Relaxed structures: P4/nmm BaZrN2(001) on P63/mmc WSe2(0001)

5 cells of BaZrN2(001) on 9 of WSe2(0001), with [110] along [1-100]; the film is strained by +0.9% and −2.9% in the plane and +1.4% along its normal. The learned potential PET-MAD placed the film on the substrate, for up to three pairs of terminations. DFT then relaxed up to 6 Å on each side of the interface, with the rest of the substrate held and the rest of the film rigid, and the same atoms of each slab alone.

The interface (30 Ba, 60 N, 72 Se, 36 W and 30 Zr atoms), relaxed in r2SCAN+rVV10:
228
Lattice="0 5.7146 0 -14.8469 -2.8573 0 0 0 64" pbc="T T F"
Se -13.191 -1.912 7.241
Se -14.841 0.946 7.241
Se -11.541 0.946 7.241
Se -8.242 0.946 7.241
Se -4.942 0.946 7.241
Se -1.643 0.946 7.241
Se -9.892 3.803 7.241
Se -6.592 3.803 7.241
Se -3.293 3.803 7.241
W -14.843 -0.959 8.905
W -11.544 -0.959 8.905
W -8.245 -0.959 8.905
W -13.194 1.898 8.905
W -9.894 1.898 8.905
W -6.595 1.898 8.905
W -3.296 1.898 8.905
W -4.945 4.755 8.905
W -1.646 4.755 8.905
Se -13.193 -1.912 10.565
Se -14.843 0.945 10.565
Se -11.544 0.945 10.565
Se -8.245 0.945 10.565
Se -4.945 0.945 10.565
Se -1.646 0.945 10.565
Se -9.894 3.803 10.565
Se -6.595 3.802 10.565
Se -3.296 3.803 10.565
Se -11.548 -0.952 13.881
Se -8.248 -0.952 13.881
Se -4.949 -0.952 13.881
Se -13.197 1.905 13.881
Se -9.898 1.905 13.881
Se -6.599 1.905 13.881
Se -3.299 1.905 13.881
Se 0 1.905 13.881
Se -1.65 4.762 13.881
W -13.197 -1.905 15.547
W -9.898 -1.905 15.547
W -11.548 0.952 15.547
W -8.248 0.952 15.547
W -4.949 0.952 15.547
W -1.65 0.952 15.547
W -6.599 3.81 15.547
W -3.299 3.81 15.547
W 0 3.81 15.547
Se -11.548 -0.952 17.214
Se -8.248 -0.952 17.214
Se -4.949 -0.952 17.214
Se -13.197 1.905 17.214
Se -9.898 1.905 17.214
Se -6.599 1.905 17.214
Se -3.299 1.905 17.214
Se 0 1.905 17.214
Se -1.65 4.762 17.214
Se -13.197 -1.905 20.423
Se -9.898 -1.905 20.423
Se -11.548 0.952 20.423
Se -8.248 0.952 20.423
Se -4.949 0.952 20.423
Se -1.65 0.952 20.423
Se -6.599 3.81 20.423
Se -3.299 3.81 20.423
Se 0 3.81 20.423
W -11.548 -0.952 22.089
W -8.248 -0.952 22.089
W -4.949 -0.952 22.089
W -13.197 1.905 22.089
W -9.898 1.905 22.089
W -6.599 1.905 22.089
W -3.299 1.905 22.089
W 0 1.905 22.089
W -1.65 4.762 22.089
Se -13.197 -1.905 23.755
Se -9.898 -1.905 23.755
Se -11.548 0.952 23.755
Se -8.248 0.952 23.755
Se -4.949 0.952 23.755
Se -1.65 0.952 23.755
Se -6.599 3.81 23.755
Se -3.299 3.81 23.755
Se 0 3.81 23.755
Se -11.566 -0.931 27.031
Se -8.266 -0.929 27.034
Se -4.968 -0.931 27.031
Se -13.22 1.927 27.032
Se -9.92 1.927 27.031
Se -6.622 1.928 27.035
Se -3.321 1.926 27.031
Se -0.02 1.928 27.036
Se -1.669 4.784 27.032
W -13.213 -1.884 28.702
W -9.916 -1.885 28.701
W -11.57 0.975 28.701
W -8.275 0.975 28.703
W -4.97 0.972 28.701
W -1.673 0.972 28.702
W -6.614 3.834 28.704
W -3.318 3.832 28.701
W -0.021 3.835 28.704
Se -11.56 -0.922 30.37
Se -8.268 -0.936 30.373
Se -4.959 -0.926 30.377
Se -13.214 1.925 30.378
Se -9.93 1.933 30.375
Se -6.621 1.92 30.369
Se -3.324 1.936 30.368
Se -0.02 1.918 30.366
Se -1.677 4.784 30.378
Ba -9.018 0.537 33.541
Ba -6.061 3.401 33.536
Ba -0.115 3.412 33.53
Ba -3.084 0.517 33.554
Ba -12 3.378 33.55
N -12.016 0.531 33.931
N -6.076 0.52 33.931
N -0.132 0.513 33.932
N -9.039 3.379 33.931
N -3.105 3.391 33.932
Zr -12.007 0.527 35.909
Zr -6.068 0.528 35.91
Zr -0.129 0.529 35.91
Zr -9.036 3.385 35.909
Zr -3.098 3.384 35.909
N -13.491 -0.901 36.677
N -10.522 -0.901 36.675
N -7.553 -0.901 36.678
N -13.492 1.956 36.678
N -10.522 1.956 36.675
N -7.553 1.956 36.678
N -4.583 1.956 36.676
N -1.614 1.956 36.676
N -4.583 4.814 36.677
N -1.614 4.814 36.677
Zr -9.038 0.528 37.409
Zr -3.099 0.527 37.409
Zr -12.006 3.385 37.409
Zr -6.068 3.385 37.409
Zr -0.129 3.386 37.409
N -9.037 0.527 39.41
N -3.099 0.527 39.41
N -12.007 3.384 39.41
N -6.068 3.384 39.41
N -0.129 3.384 39.41
Ba -12.007 0.529 39.618
Ba -6.068 0.529 39.618
Ba -0.129 0.529 39.618
Ba -9.037 3.386 39.618
Ba -3.099 3.386 39.618
Ba -9.038 0.528 42.178
Ba -3.099 0.528 42.178
Ba -12.008 3.386 42.178
Ba -6.069 3.386 42.178
Ba -0.13 3.386 42.178
N -12.008 0.525 42.386
N -6.07 0.525 42.386
N -0.131 0.525 42.386
N -9.039 3.383 42.386
N -3.1 3.383 42.386
Zr -12.008 0.526 44.386
Zr -6.07 0.526 44.386
Zr -0.131 0.526 44.386
Zr -9.039 3.383 44.386
Zr -3.1 3.383 44.386
N -13.493 -0.902 45.137
N -10.523 -0.903 45.139
N -7.555 -0.902 45.137
N -13.492 1.955 45.139
N -10.524 1.956 45.137
N -7.554 1.954 45.139
N -4.585 1.956 45.137
N -1.615 1.955 45.139
N -4.584 4.812 45.139
N -1.616 4.813 45.137
Zr -9.039 0.527 45.891
Zr -3.1 0.527 45.891
Zr -12.008 3.385 45.891
Zr -6.07 3.385 45.891
Zr -0.131 3.385 45.891
N -9.037 0.527 47.89
N -3.099 0.527 47.89
N -12.007 3.384 47.89
N -6.068 3.384 47.89
N -0.129 3.384 47.89
Ba -12.007 0.529 48.098
Ba -6.068 0.529 48.098
Ba -0.129 0.529 48.098
Ba -9.037 3.386 48.098
Ba -3.099 3.386 48.098
Ba -9.038 0.528 50.658
Ba -3.099 0.528 50.658
Ba -12.008 3.386 50.658
Ba -6.069 3.386 50.658
Ba -0.13 3.386 50.658
N -12.008 0.525 50.866
N -6.07 0.525 50.866
N -0.131 0.525 50.866
N -9.039 3.383 50.866
N -3.1 3.383 50.866
Zr -12.008 0.524 52.864
Zr -6.069 0.524 52.864
Zr -0.13 0.524 52.864
Zr -9.038 3.382 52.864
Zr -3.099 3.382 52.864
N -13.491 -0.907 53.601
N -10.522 -0.906 53.601
N -7.553 -0.907 53.601
N -13.491 1.951 53.601
N -10.522 1.951 53.601
N -7.553 1.951 53.601
N -4.583 1.95 53.601
N -1.614 1.951 53.601
N -4.583 4.808 53.601
N -1.614 4.808 53.601
Zr -9.037 0.524 54.357
Zr -3.098 0.524 54.357
Zr -12.006 3.381 54.357
Zr -6.068 3.381 54.357
Zr -0.129 3.381 54.357
N -9.038 0.516 56.339
N -3.099 0.516 56.339
N -12.008 3.373 56.339
N -6.069 3.373 56.339
N -0.13 3.373 56.339
Ba -11.996 0.529 56.725
Ba -6.057 0.529 56.725
Ba -0.118 0.529 56.725
Ba -9.026 3.386 56.725
Ba -3.088 3.386 56.725

The strained slab of P4/nmm BaZrN2(001) alone (30 Ba, 60 N and 30 Zr atoms), relaxed in r2SCAN+rVV10:
120
Lattice="0 5.7146 0 -14.8469 -2.8573 0 0 0 38.4" pbc="T T F"
Ba -8.959 0.535 7.706
Ba -3.02 0.534 7.706
Ba -11.928 3.392 7.706
Ba -5.99 3.395 7.705
Ba -0.051 3.395 7.706
N -12.039 0.53 7.999
N -6.101 0.531 7.999
N -0.162 0.532 7.999
N -9.07 3.387 7.999
N -3.131 3.386 7.999
Zr -12.003 0.532 9.982
Zr -6.064 0.533 9.982
Zr -0.126 0.533 9.982
Zr -9.034 3.39 9.982
Zr -3.095 3.389 9.982
N -13.49 -0.893 10.738
N -10.521 -0.898 10.735
N -7.552 -0.894 10.733
N -13.491 1.96 10.733
N -10.521 1.962 10.735
N -7.552 1.96 10.736
N -4.582 1.963 10.738
N -1.613 1.96 10.737
N -4.582 4.817 10.733
N -1.613 4.821 10.732
Zr -9.037 0.532 11.482
Zr -3.098 0.532 11.482
Zr -12.007 3.39 11.482
Zr -6.068 3.39 11.482
Zr -0.129 3.39 11.482
N -9.041 0.532 13.477
N -3.102 0.532 13.477
N -12.01 3.389 13.477
N -6.071 3.389 13.477
N -0.133 3.389 13.477
Ba -12.01 0.534 13.686
Ba -6.071 0.534 13.686
Ba -0.133 0.534 13.686
Ba -9.041 3.392 13.686
Ba -3.102 3.392 13.686
Ba -9.042 0.534 16.245
Ba -3.103 0.534 16.245
Ba -12.011 3.391 16.245
Ba -6.072 3.391 16.245
Ba -0.134 3.391 16.245
N -12.012 0.531 16.453
N -6.073 0.531 16.453
N -0.134 0.531 16.453
N -9.042 3.388 16.453
N -3.104 3.388 16.453
Zr -12.012 0.531 18.453
Zr -6.073 0.531 18.453
Zr -0.134 0.531 18.453
Zr -9.043 3.389 18.453
Zr -3.104 3.388 18.453
N -13.497 -0.896 19.205
N -10.527 -0.897 19.206
N -7.558 -0.896 19.205
N -13.496 1.96 19.206
N -10.527 1.961 19.205
N -7.557 1.96 19.206
N -4.588 1.961 19.205
N -1.618 1.96 19.206
N -4.588 4.817 19.206
N -1.619 4.818 19.205
Zr -9.042 0.533 19.958
Zr -3.104 0.533 19.958
Zr -12.012 3.39 19.958
Zr -6.073 3.39 19.958
Zr -0.134 3.39 19.958
N -9.041 0.532 21.957
N -3.102 0.532 21.957
N -12.01 3.389 21.957
N -6.071 3.389 21.957
N -0.133 3.389 21.957
Ba -12.01 0.534 22.165
Ba -6.071 0.534 22.165
Ba -0.133 0.534 22.165
Ba -9.041 3.392 22.165
Ba -3.102 3.392 22.165
Ba -9.042 0.534 24.725
Ba -3.103 0.534 24.725
Ba -12.011 3.391 24.725
Ba -6.072 3.391 24.725
Ba -0.134 3.391 24.725
N -12.012 0.531 24.933
N -6.073 0.531 24.933
N -0.134 0.531 24.933
N -9.042 3.388 24.933
N -3.104 3.388 24.933
Zr -12.011 0.53 26.931
Zr -6.072 0.53 26.931
Zr -0.133 0.53 26.931
Zr -9.042 3.387 26.931
Zr -3.103 3.387 26.931
N -13.495 -0.901 27.668
N -10.525 -0.901 27.668
N -7.556 -0.901 27.668
N -13.495 1.956 27.668
N -10.525 1.956 27.668
N -7.556 1.956 27.668
N -4.587 1.956 27.668
N -1.617 1.956 27.668
N -4.587 4.814 27.668
N -1.617 4.813 27.668
Zr -9.04 0.529 28.424
Zr -3.102 0.529 28.424
Zr -12.01 3.387 28.424
Zr -6.071 3.387 28.424
Zr -0.132 3.386 28.424
N -9.042 0.521 30.406
N -3.103 0.521 30.406
N -12.011 3.378 30.406
N -6.072 3.378 30.406
N -0.134 3.378 30.406
Ba -11.999 0.534 30.792
Ba -6.06 0.534 30.792
Ba -0.122 0.534 30.792
Ba -9.03 3.392 30.792
Ba -3.091 3.392 30.792
